Relaxed structures from a DFT study of the bcc W(110) / 3 O atoms per nm² / fcc Cu(111) junction

They can include metastable forms and reference structures, such as a clean host or a free molecule. Learned potentials proposed many of the starting structures, and made any amorphous part.

The stack (Cu85O3W70), relaxed in r2SCAN under constraints:
158
Lattice="8.8611 0 0 -2.2153 11.2348 0 0 0 33" pbc="T T F"
W 2.215 0 6.5
W 6.646 0 6.5
W 0 1.605 6.5
W 4.431 1.605 6.5
W 2.215 3.21 6.5
W 6.646 3.21 6.5
W 0 4.815 6.5
W 4.431 4.815 6.5
W 2.215 6.42 6.5
W 6.646 6.42 6.5
W 0 8.025 6.5
W 4.431 8.025 6.5
W 2.215 9.63 6.5
W 6.646 9.63 6.5
W 0 0 8.741
W 4.431 0 8.741
W 2.215 1.605 8.741
W 6.646 1.605 8.741
W 0 3.21 8.741
W 4.431 3.21 8.741
W 2.215 4.815 8.741
W 6.646 4.815 8.741
W 0 6.42 8.741
W 4.431 6.42 8.741
W 2.215 8.025 8.741
W 6.646 8.025 8.741
W 0 9.63 8.741
W 4.431 9.63 8.741
W 2.213 0 10.982
W 6.645 0.002 10.988
W -0.001 1.606 10.987
W 4.427 1.605 10.984
W 2.214 3.214 10.989
W 6.642 3.211 10.988
W -0.001 4.817 10.987
W 4.433 4.815 10.986
W 2.214 6.422 10.979
W 6.65 6.423 10.98
W 0.003 8.03 10.982
W 4.431 8.028 10.981
W 2.218 9.634 10.98
W 6.644 9.631 10.98
W 2.224 1.587 13.226
W 6.635 1.605 13.219
W -0.007 3.22 13.231
W 4.431 3.204 13.23
W 2.211 4.819 13.229
W 6.65 4.824 13.231
W 0 6.423 13.22
W 4.443 6.417 13.206
W 2.226 8.026 13.216
W 6.653 8.033 13.217
W 0.011 9.632 13.22
W 4.438 9.631 13.227
W -2.213 11.228 13.229
W 2.223 11.229 13.235
W -0.073 1.575 15.379
W 2.171 3.203 15.438
W 6.649 6.441 15.425
W 2.25 6.474 15.39
W 4.447 8.02 15.423
W 0.015 8.063 15.409
W 2.222 9.647 15.445
W 2.245 0.034 15.485
W 4.538 1.633 15.454
W 6.717 3.258 15.48
W -0.015 4.824 15.502
W 4.428 4.821 15.46
W 6.676 9.641 15.454
W 4.441 11.222 15.484
O 1.552 1.573 16.601
O 3.73 3.047 16.656
O 1.201 4.106 16.989
Cu 4.716 6.54 17.544
Cu 0.197 6.689 17.547
Cu 2.428 8.018 17.512
Cu 6.834 8.037 17.512
Cu 4.542 9.491 17.533
Cu 0.149 9.557 17.519
Cu 2.301 11.092 17.539
Cu 6.437 1.578 17.556
Cu -0.492 3.075 17.624
Cu 6.985 5.192 17.606
Cu 6.38 11.211 17.564
Cu 2.533 5.395 17.731
Cu 4.965 3.949 17.848
Cu 1.167 0.449 19.589
Cu 5.589 0.429 19.64
Cu 3.407 1.685 19.567
Cu 7.857 1.654 19.597
Cu 1.145 2.949 19.641
Cu -1.196 6.696 19.589
Cu 3.251 6.707 19.63
Cu 1.009 7.967 19.563
Cu 5.441 7.952 19.57
Cu -1.181 9.222 19.572
Cu 3.246 9.204 19.601
Cu 1.096 10.458 19.617
Cu 3.334 4.169 19.731
Cu 7.76 4.178 19.719
Cu 5.512 5.425 19.684
Cu 1.04 5.462 19.685
Cu 5.518 10.423 19.67
Cu 5.644 2.854 19.765
Cu 4.089 0.43 21.689
Cu 8.533 0.424 21.699
Cu 1.89 1.687 21.667
Cu 6.335 1.652 21.738
Cu -0.345 2.925 21.712
Cu 4.087 2.924 21.718
Cu 1.847 4.195 21.712
Cu 6.284 4.191 21.745
Cu -0.382 5.453 21.718
Cu 4.063 5.456 21.723
Cu 1.837 6.702 21.699
Cu 6.268 6.695 21.688
Cu -0.38 7.937 21.669
Cu 4.054 7.933 21.679
Cu 1.839 9.171 21.682
Cu 6.282 9.161 21.692
Cu -0.356 10.418 21.684
Cu 4.07 10.403 21.708
Cu 2.619 0.432 23.756
Cu 7.05 0.432 23.756
Cu 0.404 1.68 23.756
Cu 4.835 1.68 23.756
Cu 2.619 2.928 23.756
Cu 7.05 2.928 23.756
Cu 0.404 4.177 23.756
Cu 4.835 4.177 23.756
Cu 2.619 5.425 23.756
Cu 7.05 5.425 23.756
Cu 0.404 6.673 23.756
Cu 4.834 6.673 23.756
Cu 2.619 7.921 23.756
Cu 7.05 7.921 23.756
Cu 0.404 9.17 23.756
Cu 4.834 9.17 23.756
Cu -1.811 10.418 23.756
Cu 2.619 10.418 23.756
Cu 1.171 0.432 25.821
Cu 5.601 0.432 25.821
Cu 3.386 1.68 25.821
Cu 7.817 1.68 25.821
Cu 1.171 2.928 25.821
Cu 5.601 2.928 25.821
Cu 3.386 4.177 25.821
Cu 7.817 4.177 25.821
Cu 1.171 5.425 25.821
Cu 5.601 5.425 25.821
Cu -1.045 6.673 25.821
Cu 3.386 6.673 25.821
Cu 1.171 7.921 25.821
Cu 5.601 7.921 25.821
Cu -1.045 9.17 25.821
Cu 3.386 9.17 25.821
Cu 1.171 10.418 25.821
Cu 5.601 10.418 25.821

The stack (Cu88O3W70), relaxed in r2SCAN under constraints:
161
Lattice="8.8611 0 0 -2.2153 11.2348 0 0 0 33" pbc="T T F"
W 2.215 0 6.5
W 6.646 0 6.5
W 0 1.605 6.5
W 4.431 1.605 6.5
W 2.215 3.21 6.5
W 6.646 3.21 6.5
W 0 4.815 6.5
W 4.431 4.815 6.5
W 2.215 6.42 6.5
W 6.646 6.42 6.5
W 0 8.025 6.5
W 4.431 8.025 6.5
W 2.215 9.63 6.5
W 6.646 9.63 6.5
W 0 0 8.741
W 4.431 0 8.741
W 2.215 1.605 8.741
W 6.646 1.605 8.741
W 0 3.21 8.741
W 4.431 3.21 8.741
W 2.215 4.815 8.741
W 6.646 4.815 8.741
W 0 6.42 8.741
W 4.431 6.42 8.741
W 2.215 8.025 8.741
W 6.646 8.025 8.741
W 0 9.63 8.741
W 4.431 9.63 8.741
W 2.216 0.002 10.983
W 6.651 0.001 10.981
W 0.005 1.612 10.98
W 4.426 1.608 10.985
W 2.218 3.215 10.986
W 6.641 3.214 10.984
W -0.006 4.818 10.984
W 4.43 4.814 10.987
W 2.215 6.417 10.991
W 6.642 6.417 10.982
W 0.007 8.02 10.985
W 4.424 8.019 10.982
W 2.215 9.627 10.982
W 6.65 9.626 10.977
W 0.029 0.001 13.215
W 2.229 1.612 13.242
W 6.644 1.613 13.204
W 0.007 3.222 13.216
W 4.426 3.216 13.246
W 2.219 4.816 13.234
W 6.644 4.814 13.232
W 0.007 6.416 13.229
W 4.431 6.414 13.235
W 2.22 8.018 13.245
W 6.655 8.003 13.204
W 0.019 9.622 13.229
W 4.433 9.622 13.194
W 2.221 11.233 13.204
W 6.628 0.004 15.352
W -0.034 1.643 15.413
W 0.016 4.811 15.436
W 6.618 9.586 15.362
W 2.404 0.019 15.457
W 4.536 1.601 15.479
W 2.211 3.157 15.514
W 6.672 3.229 15.467
W 4.415 4.799 15.468
W 2.213 6.402 15.471
W 6.661 6.44 15.455
W 0.017 8.046 15.49
W 4.474 7.997 15.468
W 2.336 9.629 15.468
O 6.078 11.204 16.543
O 1.533 1.506 16.648
O -0.682 9.757 16.603
Cu 1.469 4.802 17.637
Cu 5.93 4.822 17.636
Cu 8.143 3.499 17.679
Cu 3.644 3.61 17.709
Cu -0.793 6.041 17.677
Cu 3.593 6.088 17.697
Cu 3.14 11.101 17.707
Cu 5.651 2.344 17.768
Cu 1.24 7.327 17.774
Cu 5.654 7.292 17.769
Cu 3.273 8.557 17.753
Cu 3.257 1.177 17.851
Cu 5.361 9.714 17.852
Cu 1.07 9.832 17.868
Cu 7.656 1.114 17.981
Cu -1.13 8.44 17.994
Cu 1.991 3.514 19.736
Cu 6.452 3.554 19.794
Cu -0.175 4.784 19.773
Cu 4.25 4.813 19.792
Cu 2.009 6.036 19.795
Cu 6.443 6.058 19.801
Cu 4.152 7.322 19.84
Cu 1.889 1.038 19.895
Cu 6.315 1.057 19.918
Cu -0.246 2.302 19.873
Cu 4.16 2.316 19.853
Cu -0.239 7.277 19.895
Cu 1.906 8.562 19.88
Cu 6.308 8.56 19.921
Cu -0.331 9.799 19.926
Cu 4.071 9.827 19.877
Cu 6.333 11.026 19.879
Cu 1.862 11.068 19.871
Cu 0.474 1.054 21.931
Cu 4.907 1.06 21.939
Cu 2.705 2.314 21.911
Cu 7.136 2.316 21.931
Cu 0.515 3.555 21.892
Cu 4.945 3.557 21.892
Cu 2.732 4.794 21.873
Cu 7.167 4.803 21.878
Cu 0.513 6.035 21.904
Cu 4.938 6.054 21.889
Cu 2.703 7.289 21.908
Cu 7.135 7.291 21.928
Cu 4.895 8.545 21.94
Cu 2.684 9.799 21.933
Cu 0.474 11.043 21.946
Cu 4.9 11.04 21.944
Cu 0.484 8.536 21.951
Cu -1.748 9.792 21.95
Cu 3.47 1.048 23.978
Cu 7.901 1.048 23.978
Cu 1.255 2.297 23.978
Cu 5.685 2.297 23.978
Cu 3.47 3.545 23.978
Cu 7.901 3.545 23.978
Cu 1.255 4.793 23.978
Cu 5.685 4.793 23.978
Cu -0.96 6.042 23.978
Cu 3.47 6.042 23.978
Cu 1.255 7.29 23.978
Cu 5.685 7.29 23.978
Cu -0.96 8.538 23.978
Cu 3.47 8.538 23.978
Cu 1.255 9.786 23.978
Cu 5.685 9.786 23.978
Cu -0.96 11.035 23.978
Cu 3.47 11.035 23.978
Cu 2.022 1.048 26.043
Cu 6.452 1.048 26.043
Cu -0.194 2.297 26.043
Cu 4.237 2.297 26.043
Cu 2.022 3.545 26.043
Cu 6.452 3.545 26.043
Cu -0.194 4.793 26.043
Cu 4.237 4.793 26.043
Cu 2.022 6.042 26.043
Cu 6.452 6.042 26.043
Cu -0.194 7.29 26.043
Cu 4.237 7.29 26.043
Cu 2.022 8.538 26.043
Cu 6.452 8.538 26.043
Cu -0.194 9.786 26.043
Cu 4.237 9.786 26.043
Cu 2.022 11.035 26.043
Cu 6.452 11.035 26.043

The stack (Cu83O3W70), relaxed in r2SCAN under constraints:
156
Lattice="8.8611 0 0 -2.2153 11.2348 0 0 0 33" pbc="T T F"
W 2.215 0 6.5
W 6.646 0 6.5
W 0 1.605 6.5
W 4.431 1.605 6.5
W 2.215 3.21 6.5
W 6.646 3.21 6.5
W 0 4.815 6.5
W 4.431 4.815 6.5
W 2.215 6.42 6.5
W 6.646 6.42 6.5
W 0 8.025 6.5
W 4.431 8.025 6.5
W 2.215 9.63 6.5
W 6.646 9.63 6.5
W 0 0 8.741
W 4.431 0 8.741
W 2.215 1.605 8.741
W 6.646 1.605 8.741
W 0 3.21 8.741
W 4.431 3.21 8.741
W 2.215 4.815 8.741
W 6.646 4.815 8.741
W 0 6.42 8.741
W 4.431 6.42 8.741
W 2.215 8.025 8.741
W 6.646 8.025 8.741
W 0 9.63 8.741
W 4.431 9.63 8.741
W 2.216 0.001 10.98
W -0.002 1.607 10.975
W 4.432 1.605 10.981
W 2.212 3.213 10.982
W 6.647 3.211 10.982
W 0.003 4.818 10.989
W 4.425 4.814 10.989
W 2.217 6.419 10.997
W 6.64 6.419 10.993
W 0.001 8.022 10.99
W 4.427 8.021 10.988
W 2.211 9.626 10.983
W 6.649 9.627 10.981
W 4.43 11.229 10.977
W 8.854 0.001 13.197
W 2.206 1.612 13.208
W 6.638 1.603 13.198
W 0.001 3.207 13.227
W 4.413 3.211 13.22
W 6.637 4.813 13.222
W -0.006 6.42 13.231
W 6.636 8.024 13.223
W 0.002 9.63 13.23
W 4.411 9.627 13.218
W 2.205 11.227 13.207
W 2.204 4.817 13.264
W 4.409 6.42 13.271
W 2.204 8.023 13.264
W 2.207 0.014 15.402
W 0 1.615 15.403
W 4.385 1.6 15.389
W 6.602 3.16 15.411
W 6.673 6.419 15.441
W 6.599 9.672 15.408
W 4.388 11.207 15.39
W 2.201 3.293 15.52
W -0.104 4.795 15.457
W 4.465 4.829 15.485
W 2.036 6.414 15.539
W -0.101 8.041 15.461
W 4.459 8.002 15.487
W 2.2 9.544 15.526
O 2.853 4.913 16.694
O 5.054 6.416 16.669
O 2.846 7.921 16.695
Cu 0.299 0.09 17.474
Cu 4.684 0.058 17.463
Cu 6.944 1.49 17.467
Cu 2.474 1.561 17.47
Cu 4.804 2.919 17.53
Cu 0.188 3.055 17.482
Cu 6.885 4.499 17.535
Cu -0.23 6.417 17.504
Cu 6.89 8.339 17.537
Cu 0.19 9.788 17.476
Cu 4.796 9.904 17.534
Cu 5.697 6.418 19.342
Cu 3.424 5.164 19.418
Cu 3.427 7.673 19.414
Cu 3.255 0.144 19.456
Cu 7.713 0.174 19.499
Cu 5.491 1.429 19.491
Cu 1.047 1.459 19.466
Cu 3.327 2.673 19.52
Cu 7.727 2.715 19.509
Cu 1.197 3.949 19.5
Cu 1.25 6.418 19.495
Cu 1.197 8.89 19.493
Cu -1.131 10.126 19.515
Cu 3.326 10.159 19.514
Cu 5.585 3.959 19.568
Cu -0.952 5.191 19.564
Cu -0.951 7.646 19.565
Cu 5.59 8.875 19.57
Cu 1.883 0.184 21.549
Cu 1.947 5.168 21.548
Cu 4.164 6.417 21.477
Cu 1.948 7.669 21.543
Cu 6.319 0.179 21.57
Cu 4.101 1.412 21.564
Cu 8.53 1.417 21.557
Cu 1.896 2.662 21.561
Cu 6.325 2.66 21.58
Cu -0.293 3.905 21.578
Cu 4.12 3.919 21.563
Cu 6.366 5.177 21.562
Cu -0.255 6.416 21.604
Cu 6.368 7.653 21.563
Cu -0.29 8.927 21.578
Cu 4.122 8.915 21.558
Cu 1.895 10.172 21.556
Cu 6.329 10.168 21.581
Cu 0.465 0.167 23.616
Cu 4.896 0.167 23.616
Cu 2.681 1.416 23.616
Cu 7.111 1.416 23.616
Cu 0.465 2.664 23.616
Cu 4.896 2.664 23.616
Cu 2.681 3.912 23.616
Cu 7.111 3.912 23.616
Cu 0.465 5.161 23.616
Cu 4.896 5.161 23.616
Cu 2.681 6.409 23.616
Cu 7.111 6.409 23.616
Cu 0.465 7.657 23.616
Cu 4.896 7.657 23.616
Cu -1.75 8.905 23.616
Cu 2.681 8.905 23.616
Cu 0.465 10.154 23.616
Cu 4.896 10.154 23.616
Cu 3.447 0.167 25.682
Cu 7.878 0.167 25.682
Cu 1.232 1.416 25.682
Cu 5.663 1.416 25.682
Cu 3.447 2.664 25.682
Cu 7.878 2.664 25.682
Cu 1.232 3.912 25.682
Cu 5.663 3.912 25.682
Cu -0.983 5.161 25.682
Cu 3.447 5.161 25.682
Cu 1.232 6.409 25.682
Cu 5.663 6.409 25.682
Cu -0.983 7.657 25.682
Cu 3.447 7.657 25.682
Cu 1.232 8.905 25.682
Cu 5.663 8.905 25.682
Cu -0.983 10.154 25.682
Cu 3.447 10.154 25.682

The stack (Cu87O3W70), relaxed in r2SCAN under constraints:
160
Lattice="8.8611 0 0 -2.2153 11.2348 0 0 0 33" pbc="T T F"
W 2.215 0 6.5
W 6.646 0 6.5
W 0 1.605 6.5
W 4.431 1.605 6.5
W 2.215 3.21 6.5
W 6.646 3.21 6.5
W 0 4.815 6.5
W 4.431 4.815 6.5
W 2.215 6.42 6.5
W 6.646 6.42 6.5
W 0 8.025 6.5
W 4.431 8.025 6.5
W 2.215 9.63 6.5
W 6.646 9.63 6.5
W 0 0 8.741
W 4.431 0 8.741
W 2.215 1.605 8.741
W 6.646 1.605 8.741
W 0 3.21 8.741
W 4.431 3.21 8.741
W 2.215 4.815 8.741
W 6.646 4.815 8.741
W 0 6.42 8.741
W 4.431 6.42 8.741
W 2.215 8.025 8.741
W 6.646 8.025 8.741
W 0 9.63 8.741
W 4.431 9.63 8.741
W 2.215 0.001 10.986
W 6.653 0.001 10.983
W 0.005 1.612 10.982
W 4.426 1.606 10.985
W 2.219 3.214 10.985
W 6.642 3.213 10.982
W -0.002 4.816 10.985
W 4.431 4.815 10.984
W 2.216 6.417 10.989
W 6.646 6.419 10.982
W 0.009 8.021 10.984
W 4.428 8.021 10.982
W 2.216 9.627 10.983
W 6.651 9.628 10.979
W 0.025 0.007 13.228
W 2.229 1.611 13.246
W 6.645 1.612 13.205
W 0.012 3.217 13.221
W 4.428 3.215 13.237
W 2.223 4.814 13.229
W 6.652 4.818 13.221
W 0.013 6.418 13.228
W 4.44 6.417 13.227
W 2.226 8.019 13.239
W 6.661 8.011 13.207
W 0.021 9.622 13.229
W 4.438 9.627 13.196
W 2.223 11.233 13.21
W 6.621 0.013 15.385
W -0.053 1.61 15.445
W 6.67 3.241 15.433
W 0.027 4.798 15.433
W 4.421 4.803 15.444
W 6.611 9.626 15.382
W 2.398 0.007 15.462
W 4.532 1.603 15.48
W 2.216 3.132 15.513
W 2.226 6.399 15.461
W 6.675 6.442 15.452
W 4.488 7.998 15.454
W 0.025 8.05 15.488
W 2.34 9.617 15.464
O -0.686 9.757 16.621
O 6.021 11.219 16.604
O 1.527 1.488 16.656
Cu -0.672 3.406 17.628
Cu 3.842 3.434 17.623
Cu 1.53 4.696 17.61
Cu 5.973 4.724 17.605
Cu 5.988 2.106 17.673
Cu -0.79 5.957 17.673
Cu 3.609 5.968 17.69
Cu 3.276 8.452 17.731
Cu 3.122 10.983 17.697
Cu 3.285 1.063 17.833
Cu 1.234 7.22 17.76
Cu 5.63 7.225 17.754
Cu 1.061 9.711 17.845
Cu 5.342 9.71 17.792
Cu -1.147 8.349 17.942
Cu 2.071 3.362 19.654
Cu 6.51 3.417 19.719
Cu -0.125 4.645 19.721
Cu 4.286 4.676 19.742
Cu 6.454 0.897 19.764
Cu -0.203 2.153 19.758
Cu 4.284 2.17 19.771
Cu 2.036 5.908 19.763
Cu 6.467 5.939 19.764
Cu 4.175 7.19 19.817
Cu 4.108 9.69 19.841
Cu 1.916 10.935 19.839
Cu 6.394 10.904 19.806
Cu 1.951 0.906 19.863
Cu -0.224 7.159 19.854
Cu 1.934 8.431 19.851
Cu 6.323 8.452 19.875
Cu -0.295 9.669 19.893
Cu 2.781 2.181 21.844
Cu 7.192 2.177 21.84
Cu 0.573 3.413 21.818
Cu 5 3.426 21.831
Cu 2.777 4.657 21.818
Cu 7.214 4.669 21.821
Cu 4.981 5.916 21.841
Cu 0.524 0.926 21.862
Cu 4.983 0.927 21.863
Cu 0.551 5.898 21.85
Cu 2.743 7.154 21.867
Cu 7.173 7.163 21.878
Cu 0.526 8.403 21.905
Cu 4.938 8.409 21.898
Cu -1.702 9.662 21.901
Cu 2.732 9.664 21.891
Cu 0.532 10.911 21.902
Cu 4.956 10.909 21.87
Cu 3.523 0.915 23.919
Cu 7.953 0.915 23.919
Cu 1.308 2.164 23.919
Cu 5.738 2.164 23.919
Cu 3.523 3.412 23.919
Cu 7.953 3.412 23.919
Cu 1.308 4.66 23.919
Cu 5.738 4.66 23.919
Cu -0.908 5.909 23.919
Cu 3.523 5.909 23.919
Cu 1.308 7.157 23.919
Cu 5.738 7.157 23.919
Cu -0.908 8.405 23.919
Cu 3.523 8.405 23.919
Cu 1.308 9.654 23.919
Cu 5.738 9.654 23.919
Cu -0.908 10.902 23.919
Cu 3.523 10.902 23.919
Cu 2.074 0.915 25.984
Cu 6.505 0.915 25.984
Cu -0.141 2.164 25.984
Cu 4.29 2.164 25.984
Cu 2.074 3.412 25.984
Cu 6.505 3.412 25.984
Cu -0.141 4.66 25.984
Cu 4.29 4.66 25.984
Cu 2.074 5.909 25.984
Cu 6.505 5.909 25.984
Cu -0.141 7.157 25.984
Cu 4.29 7.157 25.984
Cu 2.074 8.405 25.984
Cu 6.505 8.405 25.984
Cu -0.141 9.654 25.984
Cu 4.29 9.654 25.984
Cu 2.074 10.902 25.984
Cu 6.505 10.902 25.984

The stack (Cu89O3W70), relaxed in r2SCAN under constraints:
162
Lattice="8.8611 0 0 -2.2153 11.2348 0 0 0 33" pbc="T T F"
W 2.215 0 6.5
W 6.646 0 6.5
W 0 1.605 6.5
W 4.431 1.605 6.5
W 2.215 3.21 6.5
W 6.646 3.21 6.5
W 0 4.815 6.5
W 4.431 4.815 6.5
W 2.215 6.42 6.5
W 6.646 6.42 6.5
W 0 8.025 6.5
W 4.431 8.025 6.5
W 2.215 9.63 6.5
W 6.646 9.63 6.5
W 0 0 8.741
W 4.431 0 8.741
W 2.215 1.605 8.741
W 6.646 1.605 8.741
W 0 3.21 8.741
W 4.431 3.21 8.741
W 2.215 4.815 8.741
W 6.646 4.815 8.741
W 0 6.42 8.741
W 4.431 6.42 8.741
W 2.215 8.025 8.741
W 6.646 8.025 8.741
W 0 9.63 8.741
W 4.431 9.63 8.741
W 2.225 0.001 10.976
W 6.64 0 10.984
W -0.001 1.611 10.978
W 4.433 1.609 10.984
W 2.219 3.219 10.982
W 6.646 3.212 10.989
W 0.001 4.822 10.983
W 4.433 4.817 10.987
W 2.22 6.419 10.99
W 6.644 6.416 10.982
W 0.004 8.018 10.982
W 4.431 8.025 10.991
W 2.218 9.627 10.985
W 6.646 9.626 10.978
W 8.853 0.002 13.186
W 2.236 1.628 13.193
W 6.635 1.61 13.218
W 0.007 3.23 13.22
W 4.447 3.211 13.249
W 2.234 4.817 13.236
W 6.653 4.82 13.233
W 0.017 6.418 13.233
W 4.44 6.416 13.238
W 6.654 8.008 13.221
W 0.022 9.607 13.195
W 4.42 9.627 13.217
W 4.454 -0.001 13.251
W 2.231 8.024 13.252
W 2.199 0.004 15.298
W -0.057 1.658 15.341
W 6.588 9.583 15.341
W 6.785 0.004 15.523
W 4.553 1.591 15.51
W 2.266 3.197 15.487
W 6.668 3.249 15.484
W 0.03 4.846 15.452
W 4.442 4.8 15.465
W 2.229 6.412 15.456
W 6.682 6.418 15.465
W 0.05 8.042 15.486
W 4.457 7.988 15.485
W 2.345 9.644 15.514
O 1.517 1.47 16.542
O -0.696 9.769 16.54
O 3.645 0.001 16.638
Cu 1.67 4.965 17.645
Cu -0.636 3.681 17.727
Cu 6.094 4.972 17.657
Cu -0.542 6.274 17.65
Cu 3.883 6.272 17.651
Cu 1.617 7.547 17.739
Cu 6.013 7.568 17.736
Cu 5.926 2.454 17.841
Cu 3.821 3.696 17.757
Cu 3.719 8.795 17.839
Cu 8.021 1.22 17.858
Cu 5.813 10.026 17.861
Cu 5.887 0.004 17.991
Cu 1.54 2.534 18.138
Cu -0.667 8.703 18.138
Cu 3.739 1.306 18.174
Cu 1.525 9.934 18.173
Cu 0.148 4.968 19.793
Cu 4.581 5.014 19.817
Cu 2.363 6.228 19.812
Cu 6.796 6.262 19.794
Cu 0.083 0.002 19.898
Cu 6.759 3.763 19.867
Cu 4.545 7.488 19.864
Cu 6.716 1.257 19.995
Cu 0.037 2.482 19.982
Cu 4.543 2.539 20.02
Cu 2.359 3.768 19.958
Cu 0.144 7.45 19.953
Cu 2.326 8.696 20.015
Cu 6.688 8.756 19.983
Cu 4.502 9.985 19.996
Cu 4.512 0.001 20.095
Cu 2.271 1.232 20.081
Cu 0.058 9.996 20.083
Cu 7.537 5.005 21.937
Cu 5.324 6.243 21.947
Cu 7.499 0.001 22.027
Cu 0.828 1.247 22.043
Cu 7.493 2.52 22.029
Cu 0.866 3.75 21.999
Cu 5.312 3.775 22.002
Cu 3.11 4.998 21.974
Cu 0.892 6.217 21.966
Cu -1.345 7.479 21.999
Cu 3.095 7.459 22
Cu 5.28 8.717 22.028
Cu -1.386 9.985 22.045
Cu 5.295 1.262 22.065
Cu 3.079 2.514 22.056
Cu 0.864 8.711 22.056
Cu 3.079 9.969 22.063
Cu 0.847 11.231 22.087
Cu 3.842 1.239 24.079
Cu 8.273 1.239 24.079
Cu 1.627 2.488 24.079
Cu 6.057 2.488 24.079
Cu -0.588 3.736 24.079
Cu 3.842 3.736 24.079
Cu 1.627 4.984 24.079
Cu 6.057 4.984 24.079
Cu -0.588 6.232 24.079
Cu 3.842 6.232 24.079
Cu 1.627 7.481 24.079
Cu 6.057 7.481 24.079
Cu -0.588 8.729 24.079
Cu 3.842 8.729 24.079
Cu 1.627 9.977 24.079
Cu 6.057 9.977 24.079
Cu -0.588 11.226 24.079
Cu 3.842 11.226 24.079
Cu 2.394 1.239 26.144
Cu 6.824 1.239 26.144
Cu 0.178 2.488 26.144
Cu 4.609 2.488 26.144
Cu 2.394 3.736 26.144
Cu 6.824 3.736 26.144
Cu 0.178 4.984 26.144
Cu 4.609 4.984 26.144
Cu 2.394 6.232 26.144
Cu 6.824 6.232 26.144
Cu 0.178 7.481 26.144
Cu 4.609 7.481 26.144
Cu 2.394 8.729 26.144
Cu 6.824 8.729 26.144
Cu 0.178 9.977 26.144
Cu 4.609 9.977 26.144
Cu -2.037 11.226 26.144
Cu 2.394 11.226 26.144

The stack (Cu89O3W70), relaxed in r2SCAN under constraints:
162
Lattice="8.8611 0 0 -2.2153 11.2348 0 0 0 33" pbc="T T F"
W 2.215 0 6.5
W 6.646 0 6.5
W 0 1.605 6.5
W 4.431 1.605 6.5
W 2.215 3.21 6.5
W 6.646 3.21 6.5
W 0 4.815 6.5
W 4.431 4.815 6.5
W 2.215 6.42 6.5
W 6.646 6.42 6.5
W 0 8.025 6.5
W 4.431 8.025 6.5
W 2.215 9.63 6.5
W 6.646 9.63 6.5
W 0 0 8.741
W 4.431 0 8.741
W 2.215 1.605 8.741
W 6.646 1.605 8.741
W 0 3.21 8.741
W 4.431 3.21 8.741
W 2.215 4.815 8.741
W 6.646 4.815 8.741
W 0 6.42 8.741
W 4.431 6.42 8.741
W 2.215 8.025 8.741
W 6.646 8.025 8.741
W 0 9.63 8.741
W 4.431 9.63 8.741
W 2.222 0.001 10.978
W 6.647 0.001 10.981
W -0.003 1.61 10.982
W 4.436 1.614 10.979
W 2.209 3.218 10.982
W 6.65 3.217 10.985
W -0.002 4.816 10.99
W 4.425 4.822 10.986
W 2.21 6.418 10.984
W 6.643 6.419 10.991
W -0.007 8.018 10.983
W 4.435 8.02 10.986
W 2.218 9.625 10.977
W 6.645 9.627 10.982
W 0.011 0 13.197
W 4.46 0 13.21
W 2.212 1.616 13.194
W 6.666 1.614 13.231
W 0.002 3.22 13.246
W 4.435 3.231 13.211
W 2.211 4.819 13.238
W 6.65 4.818 13.239
W -0.004 6.417 13.24
W 4.434 6.419 13.237
W 2.22 8.005 13.211
W 6.648 8.019 13.247
W -0.002 9.623 13.195
W 4.45 9.621 13.229
W 2.199 0.003 15.343
W 6.875 0.008 15.433
W 4.384 1.654 15.368
W 2.174 9.588 15.371
W 0.13 1.612 15.482
W 2.248 3.248 15.478
W 6.658 3.18 15.499
W -0.02 4.804 15.492
W 4.442 4.822 15.458
W 2.218 6.446 15.466
W 6.636 6.407 15.481
W 0.031 7.995 15.474
W 4.439 8.053 15.498
W 6.772 9.629 15.486
O 3.855 0.003 16.539
O 5.967 1.455 16.573
O 3.761 9.786 16.568
Cu 1.051 0.014 17.74
Cu 1.431 5.006 17.695
Cu 5.868 5.013 17.69
Cu -0.782 6.253 17.703
Cu 3.665 6.258 17.67
Cu 1.205 2.523 17.788
Cu 7.988 3.734 17.781
Cu 3.545 3.764 17.772
Cu 1.335 7.503 17.774
Cu 5.797 7.533 17.765
Cu -0.989 8.747 17.792
Cu 7.841 1.261 17.903
Cu 5.633 10.003 17.906
Cu 3.278 1.331 17.956
Cu 1.084 9.94 17.975
Cu 5.634 2.6 18.081
Cu 3.431 8.662 18.087
Cu 4.979 6.271 19.847
Cu 0.476 1.279 19.91
Cu 2.701 2.56 19.927
Cu 0.529 3.792 19.882
Cu 2.756 5.034 19.86
Cu 7.189 5.02 19.851
Cu 0.536 6.239 19.863
Cu 7.175 7.484 19.884
Cu 0.486 8.716 19.935
Cu -1.737 9.998 19.911
Cu 2.661 0.023 19.958
Cu 7.095 0.022 19.951
Cu 4.886 1.263 19.972
Cu 7.159 2.532 19.964
Cu 4.934 3.82 19.955
Cu 2.717 7.466 19.961
Cu 4.949 8.751 19.967
Cu 2.675 10.016 19.973
Cu 1.241 0.02 21.994
Cu 5.681 0.024 22.009
Cu 3.458 1.273 22.008
Cu 7.903 1.274 22.004
Cu 1.255 2.522 21.98
Cu 5.693 2.525 22.008
Cu 3.481 3.773 21.994
Cu 7.924 3.78 21.982
Cu 1.286 5.018 21.971
Cu 5.719 5.026 21.977
Cu -0.931 6.26 21.969
Cu 3.507 6.254 21.981
Cu 1.266 7.501 21.997
Cu 5.709 7.504 21.985
Cu -0.959 8.757 21.985
Cu 3.479 8.755 22.007
Cu 1.243 10.005 22.008
Cu 5.69 10.008 22.005
Cu 4.245 0.015 24.049
Cu 8.676 0.015 24.049
Cu 2.03 1.263 24.049
Cu 6.461 1.263 24.049
Cu -0.185 2.511 24.049
Cu 4.245 2.511 24.049
Cu 2.03 3.76 24.049
Cu 6.461 3.76 24.049
Cu -0.185 5.008 24.049
Cu 4.245 5.008 24.049
Cu 2.03 6.256 24.049
Cu 6.461 6.256 24.049
Cu -0.185 7.505 24.049
Cu 4.245 7.505 24.049
Cu 2.03 8.753 24.049
Cu 6.461 8.753 24.049
Cu -0.185 10.001 24.049
Cu 4.245 10.001 24.049
Cu 2.797 0.015 26.115
Cu 7.227 0.015 26.115
Cu 0.582 1.263 26.115
Cu 5.012 1.263 26.115
Cu 2.797 2.511 26.115
Cu 7.227 2.511 26.115
Cu 0.582 3.76 26.115
Cu 5.012 3.76 26.115
Cu 2.797 5.008 26.115
Cu 7.227 5.008 26.115
Cu 0.582 6.256 26.115
Cu 5.012 6.256 26.115
Cu 2.797 7.505 26.115
Cu 7.227 7.505 26.115
Cu 0.582 8.753 26.115
Cu 5.012 8.753 26.115
Cu -1.634 10.001 26.115
Cu 2.797 10.001 26.115
